Relaxed structures from a DFT study of Zr on Si's site at the I3 (T2) stacking fault on (0001) in Si (P63/mmc)

They can include metastable forms, forms that only their symmetry keeps from distorting, and reference structures, such as a clean host or a free molecule. Many lattices were held, and may come from another functional. Learned potentials proposed many of the starting structures, and made any amorphous part.

A periodic cell with the fault and a point defect at one site (239 Si and 1 Zr atoms), relaxed in r2SCAN:
240
Lattice="11.487 -6.632 0 0 13.264 0 0 0 31.6319" pbc="T T T"
Si 9.571 -3.318 0.022
Si 3.825 -0.002 0.022
Si 7.655 -0.002 0.018
Si 11.485 -0.002 0.017
Si 1.911 3.314 0.022
Si 5.741 3.314 0.017
Si 9.57 3.315 0.022
Si 3.826 6.63 0.018
Si 7.656 6.63 0.022
Si 11.484 6.63 0.023
Si 1.912 9.947 0.022
Si 5.741 9.947 0.017
Si 9.572 -3.318 2.389
Si 3.826 -0.002 2.39
Si 7.656 -0.001 2.384
Si 11.485 -0.002 2.383
Si 1.911 3.315 2.39
Si 5.742 3.315 2.383
Si 9.57 3.316 2.389
Si 3.827 6.631 2.384
Si 7.657 6.63 2.389
Si 11.485 6.631 2.391
Si 1.913 9.948 2.39
Si 5.741 9.947 2.383
Si 11.485 -4.424 3.193
Si 5.743 -1.107 3.183
Si 9.571 -1.105 3.183
Si 3.829 2.211 3.181
Si 7.655 2.209 3.183
Si 11.485 2.208 3.181
Si 1.913 5.527 3.183
Si 5.74 5.525 3.183
Si 9.572 5.526 3.192
Si 3.829 8.841 3.183
Si 7.655 8.843 3.181
Si 1.911 12.159 3.193
Si 5.745 -1.108 5.549
Si 9.57 -1.103 5.549
Si 3.832 2.212 5.546
Si 7.652 2.207 5.549
Si 11.485 2.204 5.547
Si 1.913 5.53 5.549
Si 5.737 5.524 5.549
Si 3.83 8.839 5.549
Si 7.651 8.844 5.546
Si 11.485 -4.424 5.563
Si 9.571 5.526 5.563
Si 1.911 12.158 5.564
Si 9.563 -3.313 6.342
Si 3.835 0.003 6.342
Si 1.919 3.319 6.342
Si 9.569 3.306 6.342
Si 7.648 6.634 6.342
Si 1.913 9.938 6.342
Si 7.656 -0.001 6.353
Si 11.484 -0.004 6.355
Si 5.743 3.316 6.355
Si 3.826 6.631 6.353
Si 11.485 6.63 6.378
Si 5.739 9.948 6.355
Si 9.557 -3.306 8.705
Si 3.843 0.004 8.705
Si 7.655 -0.001 8.721
Si 11.484 -0.003 8.725
Si 1.925 3.327 8.705
Si 5.742 3.315 8.725
Si 9.566 3.297 8.705
Si 3.826 6.63 8.721
Si 7.638 6.636 8.705
Si 1.915 9.929 8.705
Si 5.739 9.947 8.725
Si 11.484 6.63 8.763
Si 11.484 -4.381 9.487
Si 5.747 -1.107 9.528
Si 9.567 -1.102 9.528
Si 3.826 2.209 9.518
Si 7.652 2.205 9.528
Si 11.484 2.209 9.518
Si 1.914 5.53 9.528
Si 5.735 5.525 9.528
Si 9.534 5.505 9.488
Si 3.829 8.837 9.528
Si 7.656 8.841 9.518
Si 1.948 12.136 9.487
Si 11.484 -4.136 11.812
Si 9.319 5.38 11.812
Si 2.159 12.014 11.813
Si 5.779 -1.113 11.9
Si 9.554 -1.071 11.899
Si 3.83 2.211 11.888
Si 7.631 2.178 11.899
Si 11.484 2.205 11.889
Si 5.701 5.52 11.899
Si 1.926 5.561 11.9
Si 3.849 8.809 11.899
Si 7.651 8.843 11.889
Zr 11.482 6.63 12.511
Si 9.528 -3.263 12.7
Si 3.893 0.007 12.7
Si 7.655 -0.002 12.705
Si 11.483 -0.002 12.694
Si 5.741 3.315 12.694
Si 9.542 3.252 12.701
Si 1.953 3.369 12.7
Si 3.826 6.631 12.705
Si 7.587 6.638 12.701
Si 1.938 9.883 12.7
Si 5.74 9.946 12.694
Si 11.483 0.003 15.047
Si 5.736 3.312 15.047
Si 5.745 9.943 15.047
Si 9.569 -3.315 15.052
Si 3.828 -0.003 15.052
Si 7.654 -0.002 15.053
Si 1.911 3.316 15.052
Si 9.567 3.313 15.052
Si 3.825 6.63 15.053
Si 7.653 6.629 15.052
Si 1.914 9.945 15.052
Si 11.484 6.63 15.154
Si 7.655 -2.212 15.847
Si 11.484 -2.208 15.842
Si 5.741 1.102 15.846
Si 9.568 1.103 15.847
Si 3.825 4.42 15.846
Si 7.651 4.417 15.842
Si 1.912 7.735 15.847
Si 5.739 7.734 15.847
Si 3.83 11.049 15.842
Si 1.924 1.11 15.865
Si 11.484 4.405 15.864
Si 9.557 7.742 15.864
Si 7.653 -2.212 18.218
Si 11.483 -2.213 18.215
Si 1.923 1.11 18.233
Si 5.741 1.104 18.218
Si 9.568 1.102 18.219
Si 3.827 4.42 18.218
Si 7.655 4.42 18.215
Si 11.484 4.406 18.233
Si 1.911 7.733 18.218
Si 5.738 7.736 18.219
Si 9.558 7.742 18.233
Si 3.825 11.051 18.215
Si 9.568 -3.312 19.017
Si 3.831 -0.004 19.017
Si 7.654 -0.002 19.012
Si 11.483 -0.003 19.011
Si 1.912 3.32 19.017
Si 5.741 3.315 19.01
Si 9.565 3.31 19.017
Si 3.825 6.63 19.012
Si 7.649 6.628 19.017
Si 11.484 6.63 19.003
Si 1.916 9.942 19.017
Si 5.739 9.946 19.011
Si 9.569 -3.315 21.365
Si 3.828 -0.004 21.365
Si 7.654 -0.002 21.362
Si 11.483 -0.002 21.361
Si 1.91 3.317 21.365
Si 5.74 3.314 21.361
Si 9.566 3.313 21.365
Si 3.825 6.63 21.362
Si 7.652 6.628 21.365
Si 11.483 6.63 21.355
Si 1.914 9.945 21.365
Si 5.74 9.946 21.361
Si 11.483 -4.424 22.154
Si 5.742 -1.109 22.158
Si 9.569 -1.105 22.158
Si 3.825 2.209 22.154
Si 7.652 2.208 22.158
Si 11.483 2.209 22.154
Si 1.911 5.527 22.158
Si 5.738 5.523 22.158
Si 9.57 5.525 22.154
Si 3.827 8.84 22.158
Si 7.655 8.841 22.154
Si 1.91 12.157 22.154
Si 11.484 -4.424 24.523
Si 5.741 -1.108 24.526
Si 9.569 -1.106 24.526
Si 3.826 2.209 24.523
Si 7.654 2.209 24.526
Si 11.484 2.209 24.524
Si 1.911 5.526 24.526
Si 5.74 5.524 24.526
Si 9.57 5.525 24.523
Si 3.827 8.84 24.526
Si 7.655 8.841 24.524
Si 1.911 12.157 24.523
Si 9.569 -3.318 25.321
Si 3.825 -0.002 25.321
Si 7.654 -0.002 25.324
Si 11.484 -0.001 25.323
Si 1.911 3.314 25.321
Si 5.739 3.313 25.323
Si 9.569 3.314 25.321
Si 3.826 6.63 25.323
Si 7.655 6.63 25.321
Si 11.484 6.63 25.322
Si 1.911 9.946 25.321
Si 5.741 9.946 25.323
Si 9.57 -3.318 27.688
Si 3.825 -0.002 27.688
Si 7.655 -0.002 27.69
Si 11.484 -0.001 27.69
Si 1.911 3.314 27.688
Si 5.74 3.314 27.69
Si 9.57 3.315 27.689
Si 3.826 6.63 27.69
Si 7.656 6.631 27.689
Si 11.484 6.63 27.689
Si 1.911 9.947 27.688
Si 5.741 9.946 27.69
Si 11.484 -4.423 28.487
Si 5.74 -1.107 28.486
Si 9.57 -1.108 28.486
Si 3.826 2.209 28.487
Si 7.656 2.21 28.486
Si 11.484 2.21 28.488
Si 1.912 5.524 28.486
Si 5.742 5.525 28.486
Si 9.57 5.525 28.487
Si 3.826 8.841 28.486
Si 7.656 8.841 28.487
Si 1.912 12.157 28.487
Si 11.485 -4.423 30.855
Si 5.74 -1.106 30.853
Si 9.57 -1.108 30.853
Si 3.826 2.209 30.855
Si 7.657 2.21 30.853
Si 11.485 2.21 30.855
Si 1.912 5.524 30.853
Si 5.742 5.526 30.853
Si 9.571 5.526 30.855
Si 3.826 8.842 30.853
Si 7.657 8.841 30.855
Si 1.912 12.158 30.855

A periodic cell with the fault and a point defect at one site (239 Si and 1 Zr atoms), relaxed in r2SCAN:
240
Lattice="11.487 -6.632 0 0 13.264 0 0 0 31.6319" pbc="T T T"
Si 5.746 -3.317 0.018
Si 9.574 -3.317 0.022
Si 0.002 -0.001 0.021
Si 3.831 -0.002 0.021
Si 7.66 0.001 0.02
Si 1.916 3.316 0.021
Si 5.747 3.316 0.022
Si 9.574 3.316 0.02
Si 0.002 6.632 0.018
Si 3.833 6.63 0.02
Si 7.66 6.63 0.02
Si 1.916 9.946 0.022
Si 5.753 -3.314 2.384
Si 9.578 -3.313 2.39
Si 0.008 0.003 2.388
Si 3.84 0.001 2.387
Si 7.667 0.008 2.387
Si 1.922 3.322 2.387
Si 5.756 3.322 2.39
Si 9.578 3.32 2.387
Si 0.008 6.637 2.384
Si 3.842 6.633 2.387
Si 7.666 6.632 2.387
Si 1.921 9.948 2.39
Si 7.664 -4.423 3.186
Si 1.925 -1.103 3.183
Si 5.758 -1.104 3.181
Si 9.581 -1.099 3.181
Si 0.009 2.215 3.183
Si 3.841 2.216 3.176
Si 7.669 2.217 3.195
Si 1.925 5.535 3.181
Si 5.756 5.53 3.195
Si 9.581 5.53 3.187
Si 0.003 8.846 3.186
Si 3.841 8.844 3.181
Si 5.77 -1.099 5.547
Si 9.585 -1.089 5.546
Si 3.852 2.222 5.539
Si 1.935 5.543 5.547
Si 3.851 8.842 5.546
Si 7.664 -4.424 5.554
Si 1.932 -1.103 5.55
Si 0.012 2.221 5.55
Si 7.68 2.227 5.567
Si 5.77 5.534 5.567
Si 9.59 5.535 5.554
Si 0.003 8.846 5.554
Si 9.572 -3.3 6.325
Si 0.017 0.008 6.347
Si 3.855 0.01 6.324
Si 1.938 3.331 6.324
Si 1.929 9.937 6.325
Si 5.757 -3.308 6.355
Si 7.676 0.015 6.358
Si 5.76 3.323 6.361
Si 9.592 3.336 6.379
Si 0.016 6.636 6.355
Si 3.853 6.637 6.358
Si 7.686 6.635 6.379
Si 5.763 -3.309 8.725
Si 9.561 -3.29 8.683
Si 0.021 0.01 8.713
Si 3.877 0.011 8.683
Si 7.686 0.024 8.729
Si 1.95 3.348 8.683
Si 5.764 3.325 8.732
Si 0.017 6.642 8.725
Si 3.865 6.641 8.729
Si 1.933 9.922 8.683
Si 9.598 3.363 8.757
Si 7.714 6.627 8.757
Si 1.968 -1.121 9.406
Si 0.015 2.262 9.406
Si 7.675 -4.417 9.525
Si 5.774 -1.094 9.517
Si 9.589 -1.094 9.526
Si 3.838 2.214 9.506
Si 7.685 2.236 9.536
Si 1.941 5.544 9.517
Si 5.781 5.534 9.536
Si 3.849 8.848 9.525
Si 0.014 8.852 9.525
Si 9.635 5.561 9.633
Si 11.366 -4.167 11.709
Si 2.074 11.924 11.709
Si 5.783 -1.091 11.888
Si 9.55 -1.052 11.898
Si 3.811 2.198 11.878
Si 11.479 2.208 11.899
Si 7.696 2.284 11.908
Si 5.828 5.52 11.908
Si 1.948 5.551 11.888
Si 3.867 8.794 11.898
Si 7.653 8.833 11.899
Si 9.895 5.711 12.027
Si 5.748 -3.312 12.691
Si 9.499 -3.238 12.7
Si 3.832 -0.04 12.657
Si 7.666 0.072 12.692
Si 1.884 3.336 12.657
Si 5.741 3.313 12.69
Si 9.624 3.431 12.69
Si 0.007 6.631 12.691
Si 3.897 6.601 12.692
Si 7.786 6.616 12.69
Si 1.948 9.842 12.7
Zr 0.738 0.424 12.969
Si 3.778 -0.024 15.028
Si 7.625 -0.009 15.041
Si 11.465 -0.008 15.043
Si 1.869 3.281 15.028
Si 5.728 3.305 15.04
Si 9.553 3.294 15.041
Si 3.806 6.605 15.041
Si 7.631 6.623 15.041
Si 5.727 9.929 15.043
Si 9.554 -3.321 15.052
Si 1.902 9.932 15.052
Si 11.318 6.533 15.283
Si 7.634 -2.22 15.84
Si 11.463 -2.219 15.841
Si 5.702 1.094 15.827
Si 9.54 1.089 15.84
Si 3.8 4.388 15.827
Si 7.645 4.412 15.843
Si 1.897 7.719 15.84
Si 5.714 7.714 15.84
Si 3.812 11.034 15.841
Si 1.842 1.062 15.857
Si 11.461 4.323 15.93
Si 9.475 7.762 15.93
Si 7.633 -2.222 18.215
Si 11.463 -2.226 18.215
Si 1.882 1.085 18.233
Si 5.714 1.091 18.204
Si 9.547 1.088 18.214
Si 3.804 4.4 18.204
Si 7.638 4.408 18.217
Si 1.894 7.718 18.215
Si 5.717 7.721 18.213
Si 3.806 11.037 18.215
Si 11.465 4.371 18.281
Si 9.52 7.741 18.281
Si 9.546 -3.31 19.035
Si 3.806 -0.017 19.008
Si 7.629 -0.013 19.005
Si 11.464 -0.014 19.008
Si 1.89 3.302 19.008
Si 5.72 3.301 19.003
Si 9.536 3.287 19.034
Si 3.805 6.611 19.005
Si 7.616 6.612 19.034
Si 11.45 6.609 19.018
Si 1.908 9.92 19.035
Si 5.721 9.932 19.008
Si 9.553 -3.317 21.378
Si 3.807 -0.014 21.36
Si 7.635 -0.012 21.358
Si 11.467 -0.012 21.36
Si 1.893 3.302 21.36
Si 5.722 3.302 21.357
Si 9.545 3.297 21.378
Si 3.809 6.615 21.358
Si 7.629 6.615 21.378
Si 11.465 6.618 21.367
Si 1.905 9.929 21.378
Si 5.724 9.934 21.36
Si 11.467 -4.433 22.157
Si 5.723 -1.119 22.154
Si 9.552 -1.108 22.163
Si 3.809 2.198 22.152
Si 7.631 2.195 22.163
Si 11.469 2.197 22.158
Si 1.894 5.514 22.153
Si 5.718 5.509 22.163
Si 9.55 5.512 22.16
Si 3.818 8.823 22.163
Si 7.639 8.832 22.158
Si 1.896 12.145 22.158
Si 11.475 -4.43 24.526
Si 5.73 -1.115 24.524
Si 9.559 -1.11 24.53
Si 3.815 2.201 24.523
Si 7.641 2.2 24.53
Si 11.475 2.201 24.527
Si 1.901 5.517 24.524
Si 5.727 5.515 24.53
Si 9.559 5.517 24.528
Si 3.82 8.83 24.53
Si 7.645 8.834 24.527
Si 1.902 12.15 24.526
Si 9.56 -3.323 25.322
Si 3.817 -0.009 25.323
Si 7.643 -0.009 25.326
Si 11.476 -0.009 25.325
Si 1.903 3.307 25.323
Si 5.728 3.306 25.326
Si 9.559 3.306 25.323
Si 3.815 6.621 25.326
Si 7.644 6.623 25.323
Si 11.475 6.623 25.324
Si 1.904 9.938 25.322
Si 5.732 9.94 25.325
Si 9.567 -3.321 27.689
Si 3.823 -0.005 27.69
Si 7.652 -0.006 27.692
Si 11.482 -0.005 27.692
Si 1.909 3.311 27.69
Si 5.736 3.31 27.692
Si 9.567 3.311 27.689
Si 3.823 6.626 27.692
Si 7.652 6.627 27.689
Si 11.481 6.627 27.69
Si 1.909 9.943 27.689
Si 5.738 9.943 27.692
Si 11.482 -4.426 28.488
Si 5.738 -1.11 28.489
Si 9.568 -1.11 28.488
Si 3.824 2.206 28.49
Si 7.653 2.206 28.487
Si 11.482 2.207 28.487
Si 1.91 5.522 28.489
Si 5.739 5.522 28.487
Si 9.568 5.522 28.487
Si 3.824 8.838 28.488
Si 7.654 8.838 28.487
Si 1.91 12.154 28.488
Si 7.66 -4.423 30.854
Si 1.916 -1.107 30.855
Si 5.746 -1.106 30.855
Si 9.574 -1.107 30.855
Si 0.001 2.21 30.855
Si 3.831 2.21 30.858
Si 7.66 2.211 30.854
Si 1.917 5.526 30.855
Si 5.746 5.525 30.854
Si 9.574 5.526 30.854
Si 0.001 8.843 30.854
Si 3.83 8.841 30.855

A periodic cell with the fault and a point defect at one site (239 Si and 1 Zr atoms), relaxed in r2SCAN:
240
Lattice="11.487 -6.632 0 0 13.264 0 0 0 31.6319" pbc="T T T"
Si 9.575 -3.319 0.031
Si 3.827 -0.003 0.031
Si 7.658 -0.002 0.026
Si 1.913 3.312 0.031
Si 5.743 3.313 0.027
Si 9.573 3.316 0.031
Si 0 6.63 0.027
Si 3.829 6.629 0.027
Si 7.66 6.629 0.031
Si 1.915 9.948 0.032
Si 5.744 9.945 0.027
Si 0 13.262 0.033
Si 9.575 -3.321 2.403
Si 3.825 -0.003 2.403
Si 7.658 -0.002 2.396
Si 1.912 3.311 2.403
Si 5.745 3.314 2.396
Si 9.574 3.318 2.403
Si 0 6.629 2.396
Si 3.829 6.63 2.396
Si 7.662 6.629 2.403
Si 5.743 9.947 2.396
Si 1.913 9.95 2.403
Si 0 13.262 2.405
Si 5.743 -1.107 3.196
Si 9.573 -1.108 3.196
Si 0 2.203 3.216
Si 3.831 2.21 3.198
Si 7.659 2.21 3.196
Si 1.915 5.524 3.196
Si 5.745 5.525 3.196
Si 9.578 5.528 3.216
Si 0 8.839 3.198
Si 3.828 8.842 3.196
Si 7.657 8.842 3.198
Si 1.91 12.16 3.216
Si 1.914 -1.106 5.595
Si 5.744 -1.107 5.565
Si 9.573 -1.106 5.565
Si 0 2.208 5.595
Si 3.829 2.209 5.567
Si 7.658 2.21 5.565
Si 1.914 5.525 5.565
Si 5.744 5.525 5.565
Si 9.573 5.526 5.595
Si 0 8.841 5.567
Si 3.83 8.842 5.565
Si 7.658 8.841 5.567
Si 9.568 -3.315 6.374
Si 3.834 0.001 6.374
Si 7.658 -0.001 6.361
Si 1.919 3.317 6.374
Si 5.744 3.315 6.366
Si 9.572 3.309 6.374
Si 0 6.63 6.366
Si 3.829 6.63 6.361
Si 7.653 6.633 6.374
Si 1.914 9.941 6.374
Si 5.743 9.947 6.366
Si 0 13.262 6.424
Si 9.56 -3.317 8.742
Si 3.836 0.009 8.742
Si 7.658 -0.001 8.726
Si 1.927 3.315 8.742
Si 5.75 3.319 8.733
Si 9.578 3.304 8.742
Si 0 6.622 8.733
Si 3.829 6.631 8.726
Si 7.651 6.641 8.742
Si 1.909 9.935 8.742
Si 5.736 9.951 8.733
Si 0 13.263 8.833
Si 5.75 -1.105 9.537
Si 9.568 -1.102 9.537
Si 3.839 2.215 9.54
Si 7.656 2.203 9.537
Si 1.919 5.53 9.537
Si 5.737 5.527 9.537
Si 0 8.83 9.54
Si 3.831 8.835 9.537
Si 7.648 8.847 9.54
Si 0 2.284 9.6
Si 9.508 5.488 9.6
Si 1.979 12.12 9.599
Zr 11.486 6.631 11.665
Si 7.652 -4.419 11.904
Si 5.795 -1.12 11.902
Si 9.556 -1.055 11.901
Si 3.836 2.213 11.904
Si 7.621 2.17 11.902
Si 5.691 5.513 11.902
Si 1.929 5.576 11.902
Si 0 8.834 11.904
Si 3.866 8.801 11.901
Si 2.193 -1.267 11.956
Si 0 2.531 11.958
Si 9.294 5.364 11.958
Si 9.499 -3.23 12.729
Si 3.941 0.019 12.728
Si 7.657 -0.002 12.713
Si 9.533 3.207 12.729
Si 5.744 3.315 12.706
Si 1.988 3.401 12.728
Si -0.001 6.63 12.706
Si 3.828 6.63 12.713
Si 7.546 6.651 12.728
Si 1.954 9.84 12.728
Si 5.742 9.947 12.706
Si 0 13.262 14.623
Si 9.564 -3.323 15.067
Si 3.828 0.008 15.066
Si 7.658 -0.002 15.061
Si 1.922 3.309 15.067
Si 5.742 3.314 15.056
Si 9.58 3.31 15.067
Si 0 6.631 15.056
Si 3.829 6.63 15.061
Si 7.658 6.64 15.067
Si 1.906 9.942 15.066
Si 5.745 9.946 15.056
Si 1.835 1.058 15.738
Si 9.651 7.69 15.738
Si 0 11.142 15.738
Si -0.001 4.419 15.837
Si 7.657 4.42 15.837
Si 3.829 11.051 15.836
Si 7.654 -2.212 15.855
Si 5.744 1.106 15.855
Si 9.574 1.101 15.855
Si 3.832 4.419 15.855
Si 1.912 7.733 15.855
Si 5.742 7.738 15.855
Si 1.893 1.091 18.137
Si 9.593 7.723 18.137
Si 0 11.075 18.137
Si 7.658 -2.214 18.222
Si 5.742 1.104 18.222
Si 9.573 1.104 18.222
Si 0 4.42 18.208
Si 3.829 4.418 18.222
Si 7.657 4.419 18.208
Si 1.913 7.736 18.222
Si 5.744 7.736 18.222
Si 3.829 11.051 18.208
Si 9.576 -3.337 18.981
Si 3.81 0.005 18.98
Si 7.658 -0.002 19.013
Si 1.911 3.294 18.98
Si 5.746 3.315 19.01
Si 9.587 3.327 18.98
Si 0 6.627 19.01
Si 3.829 6.63 19.013
Si 7.677 6.637 18.98
Si 5.741 9.947 19.01
Si 1.899 9.959 18.98
Si 0 13.262 18.984
Si 9.573 -3.327 21.338
Si 3.82 0.001 21.338
Si 1.913 3.305 21.338
Si 9.579 3.319 21.338
Si 7.666 6.633 21.338
Si 1.907 9.951 21.338
Si -0.001 13.262 21.339
Si 7.657 -0.003 21.36
Si 5.745 3.314 21.358
Si 0 6.628 21.358
Si 3.828 6.63 21.36
Si 5.741 9.946 21.358
Si 5.736 -1.103 22.143
Si 9.572 -1.116 22.143
Si 0 2.205 22.143
Si 3.827 2.207 22.145
Si 7.665 2.212 22.143
Si 1.914 5.516 22.143
Si 5.75 5.529 22.143
Si 9.576 5.526 22.142
Si 0 8.842 22.145
Si 3.821 8.844 22.143
Si 7.659 8.839 22.145
Si 1.911 12.158 22.142
Si 5.74 -1.106 24.516
Si 9.572 -1.112 24.516
Si 0 2.207 24.515
Si 3.829 2.208 24.517
Si 7.661 2.21 24.516
Si 1.915 5.52 24.516
Si 5.747 5.526 24.516
Si 9.574 5.525 24.515
Si 0 8.841 24.517
Si 3.826 8.842 24.516
Si 7.659 8.84 24.517
Si 1.914 12.157 24.515
Si 9.573 -3.321 25.319
Si 3.827 -0.002 25.319
Si 7.658 -0.003 25.314
Si 1.914 3.311 25.319
Si 5.744 3.314 25.315
Si 9.574 3.315 25.319
Si 0 6.628 25.316
Si 3.829 6.629 25.314
Si 7.66 6.63 25.319
Si 1.913 9.947 25.319
Si 5.742 9.946 25.316
Si 0 13.261 25.317
Si 9.573 -3.32 27.689
Si 3.828 -0.002 27.689
Si 7.658 -0.003 27.686
Si 1.914 3.312 27.689
Si 5.744 3.313 27.687
Si 9.573 3.314 27.689
Si 0 6.629 27.687
Si 3.829 6.629 27.686
Si 7.659 6.63 27.689
Si 1.914 9.946 27.689
Si 5.743 9.945 27.687
Si 0 13.261 27.688
Si 5.743 -1.107 28.488
Si 9.572 -1.109 28.488
Si 0 2.207 28.49
Si 3.829 2.208 28.49
Si 7.659 2.208 28.488
Si 1.915 5.523 28.488
Si 5.744 5.525 28.488
Si 9.574 5.524 28.49
Si 0 8.84 28.49
Si 3.829 8.84 28.488
Si 7.658 8.84 28.49
Si 1.914 12.156 28.49
Si 5.743 -1.107 30.859
Si 9.573 -1.109 30.859
Si 0 2.207 30.861
Si 3.828 2.208 30.862
Si 7.659 2.209 30.859
Si 1.915 5.523 30.859
Si 5.745 5.525 30.859
Si 9.574 5.525 30.861
Si 0 8.842 30.862
Si 3.828 8.841 30.859
Si 7.66 8.84 30.862
Si 1.914 12.157 30.861
